Relaxed surfaces of CaNiSi2O6 (C2/c)

Miller indices refer to the conventional cell with roughly a = 9.7 Å, b = 8.9 Å, c = 5.2 Å, beta = 105.9°. A slab's termination, or an adsorbate's site, needn't be the most stable one. Unless it was free, the lattice is the bulk crystal's, which may come from another functional.

A (110) slab with H added as an adsorbate (8 Ca, 1 H, 8 Ni, 48 O and 16 Si atoms, net moment 0.1 μB), relaxed in RPBE with the first 64 atoms held:
81
Lattice="5.3655 0 0 -2.431 13.2401 0 0 0 29.6797" pbc="T T F"
O 2.06 6.293 6.683
O -1.839 12.913 6.683
O 2.236 1.809 7.682
O 3.704 8.429 7.682
Si 0.85 0.834 7.751
Si 2.317 7.454 7.751
O -0.364 2.003 7.862
O 1.103 8.623 7.862
Ca 1.528 4.564 8.037
Ca 2.995 11.184 8.037
Si 3.557 2.152 8.678
Si -0.341 8.772 8.678
O 3.374 3.738 9.079
O -0.525 10.358 9.079
O 2.35 6.573 9.181
O -1.548 13.193 9.181
O 3.52 1.065 9.946
Ni 3.999 5.715 9.873
O -0.379 7.684 9.946
Ni 0.101 12.335 9.873
O 0.411 4.949 10.391
O 1.879 11.569 10.391
Ni 5.265 0.341 10.891
Ni 1.366 6.961 10.891
O 0.676 2.264 11.034
O 2.143 8.884 11.034
Si 0.408 3.768 11.53
Si 1.875 10.388 11.529
O 3.151 6.116 11.708
O -0.747 12.736 11.708
Ca 2.647 1.639 12.064
Ca -1.251 8.259 12.064
O 4.345 3.805 12.44
O 0.447 10.425 12.44
O 1.688 4.019 12.628
O 3.155 10.639 12.628
O 4.45 0.382 12.828
Si 3.1 4.91 12.816
O 0.552 7.002 12.828
Si -0.798 11.53 12.816
Si 4.697 0.78 14.364
O 3.346 5.307 14.351
Si 0.798 7.4 14.364
O -0.552 11.927 14.351
O 0.743 1.67 14.551
O 2.21 8.291 14.551
O 3.451 1.884 14.74
O -0.447 8.504 14.74
Ca -0.216 4.05 15.115
Ca 1.251 10.67 15.115
O 0.747 6.193 15.472
O 2.214 12.813 15.472
Si 2.023 1.921 15.65
Si 3.49 8.541 15.65
O 1.755 3.425 16.146
O 3.222 10.045 16.146
Ni 2.532 5.349 16.289
Ni -1.366 11.969 16.289
O 2.02 0.74 16.788
O 3.487 7.36 16.788
O 4.277 4.625 17.234
O 0.379 11.245 17.234
Ni -0.101 6.594 17.307
Ni 1.366 13.214 17.307
O 1.549 5.691 18.009
O 4.457 1.976 18.065
O 0.555 8.579 18.116
O -2.274 12.469 18.17
Si 4.229 3.543 18.478
Si 0.368 10.149 18.471
Ca 1.118 1.438 18.787
Ca 2.416 7.621 19.005
O 2.752 3.597 19.286
Si 1.575 4.828 19.43
O -1.049 10.318 19.37
Si 3.064 11.4 19.392
O 0.18 3.858 19.51
O 1.675 10.508 19.505
O 1.898 5.952 20.516
O -2.113 12.431 20.713
H -1.934 12.032 21.577

A (110) slab (8 Ca, 8 Ni, 48 O and 16 Si atoms), relaxed in RPBE with the first 64 atoms held:
80
Lattice="5.3655 0 0 -2.431 13.2401 0 0 0 29.6797" pbc="T T F"
O 2.06 6.293 6.683
O -1.839 12.913 6.683
O 2.236 1.809 7.682
O 3.704 8.429 7.682
Si 0.85 0.834 7.751
Si 2.317 7.454 7.751
O -0.364 2.003 7.862
O 1.103 8.623 7.862
Ca 1.528 4.564 8.037
Ca 2.995 11.184 8.037
Si 3.557 2.152 8.678
Si -0.341 8.772 8.678
O 3.374 3.738 9.079
O -0.525 10.358 9.079
O 2.35 6.573 9.181
O -1.548 13.193 9.181
O 3.52 1.065 9.946
Ni 3.999 5.715 9.873
O -0.379 7.684 9.946
Ni 0.101 12.335 9.873
O 0.411 4.949 10.391
O 1.879 11.569 10.391
Ni 5.265 0.341 10.891
Ni 1.366 6.961 10.891
O 0.676 2.264 11.034
O 2.143 8.884 11.034
Si 0.408 3.768 11.53
Si 1.875 10.388 11.529
O 3.151 6.116 11.708
O -0.747 12.736 11.708
Ca 2.647 1.639 12.064
Ca -1.251 8.259 12.064
O 4.345 3.805 12.44
O 0.447 10.425 12.44
O 1.688 4.019 12.628
O 3.155 10.639 12.628
O 4.45 0.382 12.828
Si 3.1 4.91 12.816
O 0.552 7.002 12.828
Si -0.798 11.53 12.816
Si 4.697 0.78 14.364
O 3.346 5.307 14.351
Si 0.798 7.4 14.364
O -0.552 11.927 14.351
O 0.743 1.67 14.551
O 2.21 8.291 14.551
O 3.451 1.884 14.74
O -0.447 8.504 14.74
Ca -0.216 4.05 15.115
Ca 1.251 10.67 15.115
O 0.747 6.193 15.472
O 2.214 12.813 15.472
Si 2.023 1.921 15.65
Si 3.49 8.541 15.65
O 1.755 3.425 16.146
O 3.222 10.045 16.146
Ni 2.532 5.349 16.289
Ni -1.366 11.969 16.289
O 2.02 0.74 16.788
O 3.487 7.36 16.788
O 4.277 4.625 17.234
O 0.379 11.245 17.234
Ni -0.101 6.594 17.307
Ni 1.366 13.214 17.307
O 1.547 5.734 17.998
O 3.015 12.356 17.998
O 4.428 1.951 18.097
O 0.522 8.571 18.104
Si 4.241 3.536 18.501
Si 0.341 10.158 18.504
Ca 0.903 1.126 19.14
Ca 2.371 7.743 19.142
O 2.795 3.681 19.315
O -1.104 10.309 19.319
Si 1.584 4.852 19.427
Si 3.048 11.477 19.429
O 0.194 3.88 19.498
O 1.662 10.501 19.498
O 1.849 6.013 20.495
O -2.061 12.64 20.496
